Relaxed point defects in SbZrInHf2Rb3CsO12 (P3m1)

Each is one defect in a periodic cell, named by the atoms that it adds and removes. Nearby atoms may have rearranged, and its site needn't be the most stable one. Unless it was free, the lattice is the bulk crystal's, which may come from another functional.

O in place of one Cs atom (Cs2Hf6In3O37Rb9Sb3Zr3, charge -3), loosely relaxed in r2SCAN:
63
Lattice="0 0 10.162 8.8284 5.0971 0 0 10.1941 0" pbc="T T T"
Sb 0.018 0.012 0.005
Sb 5.886 10.197 0.017
Sb 2.865 5.053 0.069
Rb 5.834 6.768 1.107
O -0.001 1.622 1.2
O 7.397 4.273 1.153
O 1.404 9.381 1.194
O 4.442 9.383 1.222
O 7.306 9.429 1.171
O 5.866 11.826 1.193
Rb 2.9 1.692 1.324
O 4.309 4.21 1.26
O 1.503 4.271 1.277
O 2.861 6.728 1.267
Rb 8.797 11.885 1.294
Zr 5.868 3.398 2.213
Zr 2.907 8.474 2.241
Zr 8.727 8.477 2.259
Rb 2.888 5.065 3.536
Rb 8.797 5.138 3.499
O 7.198 7.729 3.455
Rb 5.858 10.186 3.479
O 5.874 4.997 3.605
O 4.236 7.624 3.749
O 1.467 7.719 3.708
O 4.45 2.569 3.777
O 2.934 10.143 3.799
O 8.764 10.131 3.817
O 7.273 12.764 3.778
O 1.364 2.569 3.873
Hf 5.913 6.713 4.686
Hf 0.049 6.826 4.836
Hf 2.953 1.711 4.891
In 5.906 13.6 5.345
In 3.084 8.52 5.368
In 0.046 3.409 5.653
O 7.574 6.845 5.798
O 5.713 5.264 6.244
O 1.482 7.573 6.346
O 5.011 7.82 6.278
O 0.204 5.441 6.36
O 3.025 10.385 6.413
O 4.287 12.667 6.405
O 7.601 12.692 6.389
O 1.755 2.457 6.464
Rb 5.918 10.394 6.748
Rb 0.213 10.02 6.765
Rb 3.027 5.143 6.851
O 7.871 8.545 7.525
Hf 6.553 7.235 7.746
Hf 2.904 1.735 8.035
Hf 8.825 11.79 8.02
Cs 5.863 3.544 8.788
Cs 3.017 8.407 8.816
O 7.504 5.927 8.963
O 0.027 8.508 9.043
O 1.475 10.976 9.048
O 4.457 11.048 9.049
O 7.276 11.093 9.033
O 2.865 3.387 9.097
O 1.416 5.868 9.092
O 5.798 8.566 9.102
O 4.223 5.848 9.157

O in place of one Cs atom (Cs2Hf6In3O37Rb9Sb3Zr3, charge -2, atomic moments summing to 0.9 μB), loosely relaxed in r2SCAN:
63
Lattice="0 0 10.162 8.8284 5.0971 0 0 10.1941 0" pbc="T T T"
Sb 0.022 0.013 0.016
Sb 2.956 5.107 0.005
Sb 5.897 10.193 0.009
O -0.001 1.634 1.217
O 1.549 4.296 1.223
O 4.365 4.263 1.207
O 2.926 6.748 1.211
Rb 5.886 6.801 1.188
O 1.424 9.391 1.203
O 4.459 9.409 1.224
O 7.309 9.414 1.199
O 5.897 11.838 1.181
O 7.424 14.469 1.187
Rb 2.929 1.72 1.292
Rb 0.008 6.79 1.275
Zr 2.942 8.498 2.236
Zr 8.814 8.515 2.214
Zr 5.895 13.595 2.22
Rb 2.924 5.082 3.494
Rb 8.822 5.145 3.515
Rb 5.886 10.208 3.483
O 5.901 5.023 3.658
O 4.302 7.637 3.729
O 1.514 7.715 3.747
O 7.323 7.783 3.684
O 1.395 2.582 3.817
O 4.467 2.586 3.771
O 2.956 10.148 3.786
O 8.827 10.15 3.782
O 7.302 12.781 3.775
Hf 5.893 6.74 4.725
Hf 0.04 6.812 4.841
Hf 2.944 1.72 4.873
In 5.899 3.406 5.357
In 3.026 8.513 5.358
In 8.826 8.492 5.521
O 7.47 6.879 6.051
O 5.688 5.27 6.305
O 4.859 7.751 6.308
O 1.696 2.466 6.428
O 4.262 2.468 6.397
O 0.109 5.366 6.363
O 1.416 7.542 6.372
O 2.98 10.392 6.403
O 7.574 12.675 6.392
Rb 5.871 10.343 6.737
Rb 2.974 5.12 6.779
Rb 0.189 10.036 6.781
O 7.627 8.4 7.471
Hf 6.232 6.985 7.841
Hf 2.891 1.754 8.003
Hf 0.018 6.704 7.992
Cs 5.89 3.462 8.807
Cs 2.994 8.462 8.821
O 2.926 3.442 9.05
O 1.496 5.899 9.044
O 4.372 5.928 9.047
O 7.456 5.888 9.005
O 7.318 11.019 9.014
O 4.453 11.052 9.036
O 0.032 8.501 9.052
O 5.798 8.533 9.124
O 1.456 11.018 9.05

O in place of one Rb atom (Cs3Hf6In3O37Rb8Sb3Zr3, charge +1), loosely relaxed in r2SCAN:
63
Lattice="0 0 10.162 8.8284 5.0971 0 0 10.1941 0" pbc="T T T"
Sb 8.678 5.186 0.17
O 1.504 4.297 1.143
O 2.913 6.758 1.137
O 1.354 9.416 1.099
O 4.435 9.393 1.138
O 5.862 11.844 1.141
O 0.024 1.693 1.209
Rb 2.925 1.711 1.214
O 4.338 4.276 1.153
O 7.297 9.4 1.153
Rb 8.811 11.906 1.213
O 7.376 14.427 1.209
Rb 5.83 6.83 1.294
Zr 5.805 3.37 2.25
Zr 2.92 8.509 2.204
Zr 8.814 8.581 2.251
Rb 2.929 5.129 3.438
Rb 5.854 10.195 3.437
O 1.407 2.602 3.72
O 4.451 2.58 3.725
O 5.853 5.041 3.747
Rb 8.798 5.118 3.713
O 1.488 7.709 3.684
O 4.326 7.7 3.727
O 7.391 7.705 3.747
O 2.898 10.152 3.685
O 8.82 10.15 3.727
O 7.282 12.776 3.72
Hf 2.928 1.7 4.753
Hf 5.865 6.811 4.828
Hf 8.823 11.91 4.753
In 5.959 3.447 5.347
In 8.825 8.411 5.347
In 2.912 8.515 5.329
O 1.687 2.471 6.34
O 4.303 2.485 6.346
O 1.325 7.467 6.312
O 3.026 10.411 6.314
O 7.533 12.598 6.342
O 0.001 5.226 6.352
O 5.867 5.305 6.379
O 4.566 7.56 6.359
O 7.168 7.558 6.376
Rb 2.977 5.103 6.663
Rb 5.899 10.163 6.662
Hf 0.014 6.654 7.772
O 0.617 9.843 7.822
Hf 3.074 11.953 7.772
Hf 5.91 6.783 7.916
O 0.092 8.812 8.75
O 1.249 10.815 8.75
Cs 0.005 3.358 8.799
Cs 2.99 8.467 8.788
Cs 5.926 13.61 8.799
O 2.925 3.404 8.972
O 1.494 5.929 8.96
O 4.367 5.907 8.976
O 5.898 8.556 8.977
O 4.443 11.034 8.958
O 7.342 11.057 8.971
O 7.331 5.964 9.139
Sb 2.933 5.101 10.129
Sb 5.879 10.202 10.128

O in place of one Rb atom (Cs3Hf6In3O37Rb8Sb3Zr3, charge -1), loosely relaxed in r2SCAN:
63
Lattice="0 0 10.162 8.8284 5.0971 0 0 10.1941 0" pbc="T T T"
Sb 2.951 5.084 0.018
Sb 0.009 10.183 0.011
O 1.441 9.365 1.142
O 5.887 11.806 1.139
O 7.409 14.425 1.129
O 1.534 4.258 1.181
O 4.388 4.257 1.185
O 2.947 6.733 1.183
O 8.82 6.737 1.157
O 4.47 9.362 1.16
O 7.325 9.369 1.158
Rb 0.028 6.784 1.266
Rb 5.903 6.797 1.267
Rb 2.928 11.878 1.276
Zr 0.001 3.346 2.248
Zr 2.908 8.52 2.243
Zr 5.953 13.52 2.173
Rb 5.876 10.196 3.439
Rb 2.958 5.112 3.46
O 5.838 5.115 3.587
O 0.076 5.087 3.739
O 1.546 7.689 3.743
O 3.021 10.149 3.74
O 7.231 12.667 3.733
O 1.437 2.61 3.756
O 4.475 2.647 3.772
O 4.374 7.655 3.762
O 7.378 7.891 3.773
O 7.18 5.158 4.291
Hf 0.014 6.827 4.793
Hf 2.946 11.893 4.812
Hf 5.97 6.851 4.861
In 0.028 3.414 5.337
In 2.969 8.5 5.331
In 5.934 13.586 5.367
O 1.666 2.477 6.38
O 5.696 5.287 6.386
O 1.346 7.524 6.369
O 7.249 7.508 6.413
O 4.649 7.636 6.385
O 2.935 10.382 6.373
O 8.819 10.391 6.362
O 4.274 12.61 6.375
O 7.556 12.661 6.385
Rb 0.028 10.192 6.523
Rb 2.928 5.093 6.712
Rb 5.91 10.194 6.69
Hf 0.019 6.8 7.932
Hf 5.888 6.765 7.942
Hf 2.945 11.877 7.934
Cs 0.012 3.385 8.821
Cs 2.949 8.485 8.815
Cs 5.89 13.578 8.805
O 2.957 3.43 9.008
O 1.519 5.911 9.007
O 4.377 5.916 9.022
O 7.404 5.897 8.983
O 0.013 8.536 8.983
O 5.899 8.518 8.993
O 1.435 11.013 8.991
O 4.465 11 8.988
O 7.326 11.011 8.987
Sb 5.896 10.159 10.144

O in place of one Rb atom (Cs3Hf6In3O37Rb8Sb3Zr3, charge -3), loosely relaxed in r2SCAN:
63
Lattice="0 0 10.162 8.8284 5.0971 0 0 10.1941 0" pbc="T T T"
Sb 8.826 15.289 0.044
O 1.5 4.28 1.14
O 4.366 4.277 1.131
O 7.394 4.273 1.149
O 2.937 6.725 1.117
O 4.487 9.333 1.089
O 7.313 9.37 1.113
O 5.904 11.836 1.139
Rb 5.902 6.773 1.234
O 8.826 6.759 1.157
O 1.45 9.372 1.16
Rb 0.011 6.826 1.267
Rb 2.946 11.883 1.27
Zr 8.825 8.459 2.232
Zr 2.983 8.508 2.257
Zr 5.884 13.59 2.261
Rb 2.957 5.072 3.425
Rb 5.988 10.208 3.408
O 4.426 7.537 3.582
O 3.411 10.023 3.615
O 1.416 2.77 3.7
O 5.851 5.011 3.735
O 1.591 7.56 3.72
O 7.386 7.729 3.731
O 8.803 10.186 3.723
O 7.293 12.75 3.72
O 4.476 12.754 3.672
O 1.233 10.34 4.668
Hf 5.851 6.788 4.755
Hf 2.614 11.652 4.755
Hf 8.817 11.934 4.779
In 5.787 3.365 5.304
In 8.796 8.473 5.317
In 2.72 8.664 5.295
O 4.491 7.586 6.257
O 8.792 10.381 6.339
O 1.555 2.453 6.422
O 4.182 2.499 6.38
O 5.796 5.294 6.358
O 1.244 7.544 6.391
O 7.127 7.575 6.359
O 7.453 12.633 6.358
O 3.081 10.38 6.525
Rb 2.893 5.104 6.648
Rb 5.84 10.206 6.642
Rb 8.638 5.083 6.741
Hf 2.925 1.706 7.879
Hf 5.846 6.807 7.883
Hf 8.798 11.906 7.905
Cs 5.866 3.415 8.811
Cs 2.914 8.506 8.806
Cs 8.805 8.484 8.803
O 4.336 5.937 8.944
O 5.862 8.557 8.929
O 1.403 0.83 9.014
O 2.921 3.467 8.989
O 1.475 5.922 8.964
O 7.332 5.955 9.021
O 7.294 11.017 8.958
O 4.447 11.055 9.01
O 8.801 13.62 9.015
Sb 2.925 5.101 10.137
Sb 5.876 10.199 10.127

O in place of one Rb atom (Cs3Hf6In3O37Rb8Sb3Zr3, charge -2, atomic moments summing to 0.9 μB), loosely relaxed in r2SCAN:
63
Lattice="0 0 10.162 8.8284 5.0971 0 0 10.1941 0" pbc="T T T"
Sb 8.81 5.092 0.022
O 1.497 4.277 1.143
O 4.355 4.272 1.138
O 7.377 4.27 1.139
O 2.932 6.729 1.126
O 8.822 6.749 1.148
O 4.462 9.341 1.119
O 1.424 9.356 1.137
O 7.303 9.363 1.136
O 5.887 11.836 1.153
Rb 5.888 6.783 1.251
Rb 2.93 11.881 1.27
Rb 8.814 11.903 1.255
Zr 5.894 3.408 2.241
Zr 2.917 8.487 2.217
Zr 8.823 8.451 2.235
Rb 2.946 5.092 3.423
Rb 5.922 10.197 3.422
O 3.253 10.115 3.612
O 1.437 2.769 3.732
O 5.818 5.028 3.731
O 1.576 7.566 3.707
O 4.376 7.633 3.677
O 7.385 7.711 3.735
O 8.777 10.18 3.722
O 4.438 12.748 3.712
O 7.271 12.763 3.725
O 1.353 10.287 4.558
Hf 2.794 1.615 4.792
Hf 5.857 6.793 4.778
Hf 8.811 11.929 4.776
In 5.815 3.384 5.307
In 8.797 8.489 5.317
In 2.816 8.597 5.302
O 4.153 2.513 6.341
O 4.514 7.557 6.311
O 8.81 10.386 6.343
O 1.552 2.398 6.394
O 5.83 5.288 6.36
O 1.253 7.557 6.372
O 7.14 7.571 6.361
O 7.46 12.634 6.358
O 3.104 10.386 6.474
Rb 2.896 5.103 6.661
Rb 8.701 5.092 6.651
Rb 5.867 10.199 6.667
Hf 5.855 6.798 7.899
Hf 2.92 11.873 7.908
Hf 8.801 11.906 7.906
Cs 5.859 3.401 8.803
Cs 2.92 8.491 8.798
Cs 8.807 8.487 8.804
O 1.405 0.817 8.995
O 2.917 3.45 8.979
O 1.481 5.923 8.969
O 4.344 5.924 8.96
O 7.354 5.935 8.998
O 5.864 8.545 8.957
O 4.443 11.04 9.007
O 7.296 11.017 8.973
O 8.798 13.632 8.99
Sb 2.922 5.089 10.135
Sb 5.872 10.191 10.145

O in place of one Hf atom (Cs3Hf5In3O37Rb9Sb3Zr3, charge -2), loosely relaxed in r2SCAN:
63
Lattice="0 0 10.162 8.8284 5.0971 0 0 10.1941 0" pbc="T T T"
O 1.5 4.238 1.138
O 4.38 4.239 1.138
O 2.94 6.622 1.135
O 8.802 6.721 1.133
O 1.418 9.335 1.144
O 4.463 9.336 1.145
O 7.27 9.374 1.105
O 5.906 11.819 1.133
O 7.439 14.472 1.106
Rb 0.008 6.771 1.224
Rb 5.871 6.77 1.223
Rb 2.941 11.864 1.621
Zr 8.79 8.487 2.188
Zr 5.919 13.585 2.19
Zr 2.941 8.411 2.261
Rb 0.144 10.265 3.449
Rb 5.74 10.264 3.45
Rb 2.938 4.902 3.468
O 1.096 2.713 3.694
O 6.036 5.11 3.678
O 1.544 7.509 3.705
O 4.337 7.501 3.699
O 7.242 7.793 3.679
O 2.946 9.804 3.693
O 8.675 10.209 3.677
O 4.784 12.906 3.695
O 7.467 12.889 3.679
Hf 5.874 6.801 4.75
Hf 0.005 6.801 4.751
In 5.959 3.458 5.234
In 8.748 8.555 5.232
In 2.94 8.572 5.382
O 2.939 2.585 5.542
O 0.003 5.272 6.342
O 5.87 5.272 6.342
O 7.256 7.516 6.341
O 7.453 12.62 6.344
O 1.272 7.573 6.356
O 4.61 7.581 6.354
O 1.758 2.608 6.471
O 4.123 2.601 6.467
Rb 2.939 5.178 6.693
Rb 0.045 10.199 6.67
O 2.936 10.227 6.717
Rb 5.833 10.203 6.669
Hf 5.892 6.78 7.899
Hf 8.816 11.878 7.899
Hf 2.939 11.71 8.013
Cs 0.01 3.382 8.788
Cs 5.868 13.576 8.789
O 7.406 5.903 8.944
Cs 2.94 8.404 8.907
O 5.888 8.524 8.946
O 7.301 11 8.945
O 8.819 13.621 8.946
O 1.4 0.809 9.035
O 2.939 3.393 9.028
O 1.488 5.889 8.953
O 4.391 5.89 8.952
O 4.478 11.003 9.034
Sb 2.94 5.027 10.138
Sb 5.883 10.166 10.154
Sb 8.825 15.262 10.155

O in place of one Hf atom (Cs3Hf5In3O37Rb9Sb3Zr3, charge -4), loosely relaxed in r2SCAN:
63
Lattice="0 0 10.162 8.8284 5.0971 0 0 10.1941 0" pbc="T T T"
Sb 2.927 5.122 0.003
O 7.444 4.345 1.133
O 1.388 9.318 1.139
O 7.248 9.442 1.127
O 5.906 11.889 1.139
Rb 2.949 1.788 1.22
O 1.496 4.325 1.178
O 4.376 4.342 1.18
O 2.909 6.728 1.185
Rb 0.006 6.838 1.249
O 8.791 6.779 1.167
O 4.475 9.378 1.215
Rb 5.87 6.826 1.255
Zr 5.904 3.443 2.242
Zr 8.806 8.529 2.239
Zr 2.976 8.526 2.331
O 2.536 10.35 3.284
Rb 6.036 10.375 3.419
Rb 2.93 4.898 3.495
Rb 8.795 5.206 3.456
O 1.105 2.744 3.689
O 6.028 5.09 3.739
O 4.302 7.352 3.725
O 7.246 7.817 3.737
O 8.821 10.283 3.698
O 4.739 12.921 3.667
O 7.447 12.86 3.698
O 1.556 7.765 3.857
O 3.635 9.721 3.994
Hf 0.004 6.843 4.813
Hf 5.859 6.79 4.796
In 0.013 3.391 5.361
In 5.814 3.379 5.355
In 2.912 8.46 5.527
O 5.847 5.286 6.379
O 1.298 7.479 6.447
O 7.18 7.547 6.383
O 4.58 7.556 6.405
O 8.741 10.393 6.356
O 7.511 12.688 6.352
O 4.371 2.532 6.611
O 1.461 2.578 6.628
Rb 0.013 0.039 6.699
Rb 2.925 5.045 6.726
O 2.836 10.204 6.66
Rb 5.773 10.228 6.664
Hf 2.904 1.714 7.665
Hf 5.886 6.809 7.93
Hf 8.79 11.899 7.937
Cs 5.85 3.42 8.87
Cs 2.92 8.523 8.944
Cs 8.812 8.515 8.883
O 1.395 0.852 9.037
O 2.924 3.512 9.04
O 7.379 5.94 8.98
O 1.472 5.955 8.995
O 4.361 5.97 8.993
O 5.866 8.549 8.981
O 4.441 11.022 9.033
O 7.283 11.035 8.963
O 8.789 13.644 8.956
Sb 5.84 10.231 10.144
Sb 0.028 0.024 10.154

O in place of one Hf atom (Cs3Hf5In3O37Rb9Sb3Zr3, charge -6), loosely relaxed in r2SCAN:
63
Lattice="0 0 10.162 8.8284 5.0971 0 0 10.1941 0" pbc="T T T"
Sb 0.012 0.009 0.003
Sb 2.939 5.081 0.002
Sb 5.868 10.202 0.002
Rb 2.94 1.699 1.206
O 1.474 4.322 1.213
O 4.405 4.322 1.211
O 7.507 4.336 1.165
O 2.94 6.623 1.161
O 8.763 6.755 1.212
O 1.402 9.312 1.211
O 4.478 9.313 1.211
O 7.203 9.433 1.161
O 5.943 11.851 1.21
Rb 5.883 6.798 1.269
Rb 8.825 11.894 1.269
Zr 5.967 3.447 2.202
Zr 2.94 8.397 2.204
Zr 8.739 8.545 2.202
Rb 0.301 0.174 3.541
Rb 2.938 4.738 3.543
Rb 5.578 10.369 3.54
O 0.985 2.822 3.655
O 6.15 5.147 3.727
O 1.561 7.389 3.725
O 4.32 7.387 3.726
O 7.173 7.855 3.726
O 2.942 9.644 3.655
O 8.559 10.246 3.727
O 7.533 12.95 3.726
O 4.895 13.017 3.654
O 2.945 1.71 4.731
Hf -0.001 6.798 4.815
Hf 5.883 6.797 4.815
In 6.01 3.472 5.3
In 2.94 8.349 5.299
In 8.697 8.57 5.301
O 5.968 5.307 6.389
O 1.33 7.467 6.388
O 4.551 7.466 6.389
O 7.129 7.614 6.387
O 8.738 10.408 6.389
O 7.58 12.713 6.389
Hf 2.941 1.701 6.523
O 1.234 2.683 6.6
O 4.647 2.684 6.603
O 2.937 9.927 6.598
Rb 0.037 0.023 6.778
Rb 2.939 5.053 6.777
Rb 5.843 10.216 6.775
Hf 5.883 6.796 7.942
Hf 8.825 11.894 7.942
Cs 0.069 3.358 8.905
Cs 5.811 3.358 8.905
Cs 2.94 8.58 8.902
O 7.339 5.904 9.003
O 1.497 5.983 9.003
O 4.382 5.981 9.003
O 5.927 8.503 9.002
O 7.369 11.003 9.002
O 8.781 13.601 9.004
O 1.337 0.775 9.079
O 2.938 3.553 9.074
O 4.545 10.966 9.073

O in place of one Hf atom (Cs3Hf5In3O37Rb9Sb3Zr3, charge -1, atomic moments summing to 0.9 μB), loosely relaxed in r2SCAN:
63
Lattice="0 0 10.162 8.8284 5.0971 0 0 10.1941 0" pbc="T T T"
Sb 5.896 10.163 0.006
Sb 8.813 15.26 0.007
O 1.515 4.239 1.122
O 4.367 4.239 1.122
O 2.939 6.657 1.123
O 8.808 6.725 1.13
O 1.421 9.347 1.15
O 4.462 9.349 1.148
O 7.282 9.374 1.104
O 5.899 11.823 1.129
O 7.429 14.471 1.106
Rb 0.01 6.778 1.227
Rb 5.869 6.777 1.229
Rb 2.94 11.864 1.667
Zr 8.801 8.49 2.176
Zr 5.909 13.587 2.177
Zr 2.944 8.426 2.265
Rb 0.149 0.085 3.452
Rb 2.939 4.926 3.453
Rb 5.734 10.277 3.451
O 1.091 2.739 3.713
O 6.061 5.124 3.661
O 1.552 7.505 3.696
O 4.329 7.488 3.686
O 7.221 7.814 3.667
O 2.947 9.815 3.744
O 8.659 10.225 3.658
O 4.788 12.933 3.713
O 7.486 12.904 3.665
Hf 0.011 6.8 4.739
Hf 5.867 6.798 4.736
In 6.032 3.484 5.198
In 8.674 8.582 5.196
In 2.941 8.516 5.363
O 2.942 2.602 5.56
O 0.022 5.258 6.34
O 5.851 5.258 6.342
O 7.242 7.508 6.339
O 7.465 12.612 6.343
O 1.815 2.45 6.415
O 4.07 2.459 6.419
O 1.287 7.567 6.359
O 4.594 7.573 6.356
Rb 2.94 5.175 6.693
Rb 0.034 10.189 6.674
Rb 5.84 10.193 6.671
O 2.933 10.219 6.763
Hf 5.888 6.783 7.902
Hf 8.819 11.882 7.902
Hf 2.939 11.745 8.15
Cs 8.821 8.484 8.78
Cs 5.884 13.58 8.781
O 1.495 5.89 8.949
O 4.383 5.891 8.949
O 7.402 5.904 8.946
Cs 2.939 8.416 8.9
O 7.303 11.002 8.945
O 2.938 3.408 9.004
O 5.882 8.524 8.951
O 8.823 13.623 8.952
O 1.392 0.813 9.055
O 4.486 11.003 9.051
Sb 2.94 5.054 10.142

O in place of one Hf atom (Cs3Hf5In3O37Rb9Sb3Zr3, charge -3, atomic moments summing to 0.9 μB), loosely relaxed in r2SCAN:
63
Lattice="0 0 10.162 8.8284 5.0971 0 0 10.1941 0" pbc="T T T"
O 7.216 9.421 1.148
Rb 2.938 1.727 1.211
O 1.499 4.305 1.164
O 4.37 4.308 1.163
O 2.93 6.663 1.157
Rb 5.902 6.797 1.241
O 8.805 6.76 1.177
O 4.437 9.337 1.204
O 1.443 9.35 1.219
O 5.891 11.856 1.168
Rb 8.797 11.901 1.24
O 7.485 14.514 1.156
Zr 5.912 3.436 2.242
Zr 2.942 8.361 2.171
Zr 8.781 8.538 2.239
Rb 0.087 0.11 3.476
Rb 2.93 4.904 3.489
Rb 5.817 10.308 3.463
O 1.096 2.779 3.693
O 4.75 2.763 3.684
O 5.98 5.162 3.69
O 7.249 7.811 3.728
O 8.741 10.279 3.682
O 7.432 12.89 3.724
O 4.293 7.643 3.758
O 1.561 7.703 3.773
O 3.05 9.92 3.801
O 2.843 11.275 3.924
Hf 5.869 6.82 4.798
Hf 8.825 11.927 4.8
In 0.018 3.382 5.371
In 5.839 3.378 5.364
In 2.933 8.453 5.458
O 5.881 5.278 6.356
O 1.308 7.489 6.401
O 4.569 7.512 6.396
O 7.175 7.536 6.37
O 8.781 10.381 6.353
O 7.524 12.658 6.371
O 1.466 2.524 6.612
O 2.915 10.164 6.615
O 4.394 12.703 6.601
Rb 2.931 5.014 6.708
Rb 0.026 10.204 6.711
Rb 5.83 10.203 6.703
Hf 2.93 11.876 7.626
Hf 5.883 6.779 7.926
Hf 8.811 11.878 7.928
Cs 2.932 8.494 8.884
Cs 8.819 8.482 8.876
Cs 5.872 13.578 8.872
O 2.932 3.438 9.011
O 1.498 5.921 8.984
O 4.363 5.924 8.984
O 7.38 5.913 8.981
O 0 8.517 8.995
O 5.869 8.517 8.988
O 1.411 10.994 9.04
O 4.453 10.99 9.032
O 7.311 11.012 8.976
Sb 2.933 5.034 10.12
Sb 5.842 10.211 10.144
Sb 0.026 0.018 10.152

O in place of one Hf atom (Cs3Hf5In3O37Rb9Sb3Zr3, charge -5, atomic moments summing to 0.9 μB), loosely relaxed in r2SCAN:
63
Lattice="0 0 10.162 8.8284 5.0971 0 0 10.1941 0" pbc="T T T"
O 1.497 4.26 1.139
O 4.378 4.259 1.139
O 2.937 6.635 1.129
O 7.219 9.403 1.133
O 7.49 14.508 1.135
O 8.775 6.74 1.162
Rb 0.007 6.772 1.221
Rb 5.873 6.77 1.227
O 1.413 9.307 1.163
O 4.467 9.303 1.165
O 5.94 11.834 1.156
Rb 2.944 11.865 1.347
Zr 2.94 8.422 2.228
Zr 8.771 8.499 2.231
Zr 5.944 13.589 2.233
Rb 2.946 4.806 3.507
Rb 0.168 10.275 3.483
Rb 5.716 10.263 3.479
O 1.119 2.682 3.618
O 2.94 9.827 3.618
O 4.78 12.841 3.603
O 6.01 5.073 3.709
O 1.548 7.49 3.704
O 4.339 7.491 3.697
O 7.25 7.739 3.69
O 8.68 10.177 3.7
O 7.472 12.849 3.666
Hf 0.001 6.784 4.774
Hf 5.865 6.774 4.781
In 0.039 3.343 5.314
In 2.935 8.566 5.3
In 5.798 13.532 5.318
O 3.072 3.013 5.777
O 0.031 5.264 6.343
O 7.139 7.522 6.33
O 1.3 7.585 6.338
O 4.56 7.575 6.337
O 7.559 12.639 6.317
O 5.825 5.255 6.351
O 2.935 10.219 6.545
O 1.092 2.295 6.709
Rb 2.915 5.374 6.735
Rb 5.909 10.087 6.681
O 4.834 12.428 6.749
Rb 8.806 15.223 6.686
Hf 2.938 1.821 7.387
Hf 5.895 6.783 7.893
Hf 8.8 11.888 7.887
Cs 2.937 8.554 8.835
O 2.935 3.496 8.908
Cs 8.818 8.489 8.894
O 7.325 11.007 8.945
Cs 5.882 13.589 8.908
O 4.383 5.948 8.979
O 7.372 5.911 8.953
O 1.48 5.95 8.98
O 5.891 8.5 8.966
O 1.413 10.998 9.046
O 8.809 13.605 8.963
O 4.458 10.989 9.051
Sb 2.936 5.047 10.118
Sb 0.038 10.204 10.128
Sb 5.838 10.201 10.127

O in place of one Zr atom (Cs3Hf6In3O37Rb9Sb3Zr2, charge -2), loosely relaxed in r2SCAN:
63
Lattice="0 0 10.162 8.8284 5.0971 0 0 10.1941 0" pbc="T T T"
O 0.016 1.49 1.087
O 7.213 9.464 1.089
O 0.386 3.638 1.227
O 4.295 4.283 1.202
O 2.921 6.68 1.199
O 1.431 9.28 1.151
O 4.43 9.38 1.163
O 5.808 11.879 1.155
O 7.389 14.419 1.16
Rb 2.811 1.722 1.342
Rb 6.085 6.909 1.335
Rb 8.782 11.783 1.34
O 1.538 4.31 1.375
Zr 5.878 3.399 2.238
Zr 2.943 8.487 2.238
Rb 0.006 0.169 3.379
Rb 6.038 10.115 3.383
Rb 2.892 5.07 3.525
O 5.835 5.014 3.748
O 4.318 7.645 3.75
O 1.522 7.753 3.77
O 3.002 10.104 3.754
O 4.531 12.733 3.772
O 7.307 12.842 3.756
O 1.572 2.527 3.931
O 0.03 5.197 3.931
O 7.297 7.611 3.936
Hf 5.825 6.761 4.86
Hf 0.003 6.88 4.869
Hf 3.017 11.854 4.871
In 0.011 3.406 5.091
In 5.885 3.397 5.347
In 2.944 8.495 5.347
O 4.271 2.47 6.42
O 5.85 5.25 6.397
O 4.529 7.537 6.399
O 1.332 7.56 6.418
O 2.958 10.352 6.413
O 7.502 12.677 6.414
O 1.649 2.442 6.473
O 7.159 7.532 6.458
O 8.826 10.399 6.472
Rb 2.903 5.072 6.731
Rb 8.821 5.113 6.66
Rb 5.895 10.179 6.659
Hf 2.894 1.699 7.933
Hf 5.922 6.815 7.921
Hf 8.806 11.847 7.932
Cs 8.767 8.458 8.738
Cs 5.863 3.397 8.829
Cs 2.935 8.475 8.828
O 1.443 10.958 8.946
O 7.269 11.06 8.948
O 4.381 5.926 8.99
O 7.372 5.862 8.951
O 5.827 8.549 8.959
O 4.429 11.02 8.99
O 8.818 13.612 8.988
O 2.903 3.441 9.067
O 1.491 5.892 9.063
Sb 3.01 5.137 10.108
Sb 0.003 10.136 10.114
Sb 5.845 10.224 10.113

O in place of one Zr atom (Cs3Hf6In3O37Rb9Sb3Zr2, charge -4), loosely relaxed in r2SCAN:
63
Lattice="0 0 10.162 8.8284 5.0971 0 0 10.1941 0" pbc="T T T"
O 1.718 4.409 1.022
O 1.457 9.188 1.038
O 0.023 1.406 1.071
O 4.492 4.361 1.086
O 3.122 6.806 1.089
O 4.352 9.481 1.102
O 7.117 9.505 1.056
O 5.764 11.934 1.099
O 7.418 14.334 1.086
Rb 2.717 1.852 1.321
Rb 0.004 6.533 1.322
Rb 6.123 6.913 1.265
Zr 2.993 8.481 2.143
Zr 5.88 3.428 2.163
Rb 0.192 10.034 3.241
Rb 2.787 5.038 3.322
Rb 5.967 10.236 3.332
O 5.696 5.031 3.738
O 1.549 7.636 3.718
O 4.326 7.691 3.717
O 7.068 7.901 3.712
O 2.971 10.131 3.719
O 4.543 12.706 3.72
O 7.343 12.869 3.73
O 1.612 2.647 3.956
O 8.743 10.235 3.973
O 7.843 6.789 4.349
Hf 5.807 6.767 4.847
Hf 0 6.852 4.843
Hf 3.018 11.883 4.82
In 0.074 3.434 5.287
In 5.901 3.428 5.285
In 2.941 8.51 5.275
O 4.276 2.51 6.344
O 4.503 7.488 6.339
O 1.305 7.64 6.349
O 5.947 5.291 6.374
O 2.997 10.372 6.354
O 7.493 12.656 6.355
O 1.618 2.447 6.494
O 0.083 5.306 6.487
O 7.098 7.771 6.463
Rb 2.938 5.092 6.627
Rb 8.826 5.179 6.587
Rb 5.91 10.24 6.628
Hf 2.909 1.741 7.911
Hf 0.016 6.772 7.918
Hf 5.949 6.866 7.91
Cs 2.958 8.514 8.746
Cs 5.901 3.429 8.758
O 3.02 3.476 8.9
O 4.404 5.949 8.909
O 7.401 5.908 8.893
O 1.574 6.009 8.912
O 0 8.563 8.896
O 5.81 8.584 8.925
O 1.469 10.975 8.908
O 4.46 11.057 8.922
O 7.291 11.092 8.914
Cs 0.011 3.419 9.152
Sb 3.03 5.152 10.085
Sb 0.021 10.128 10.089
Sb 5.826 10.262 10.104
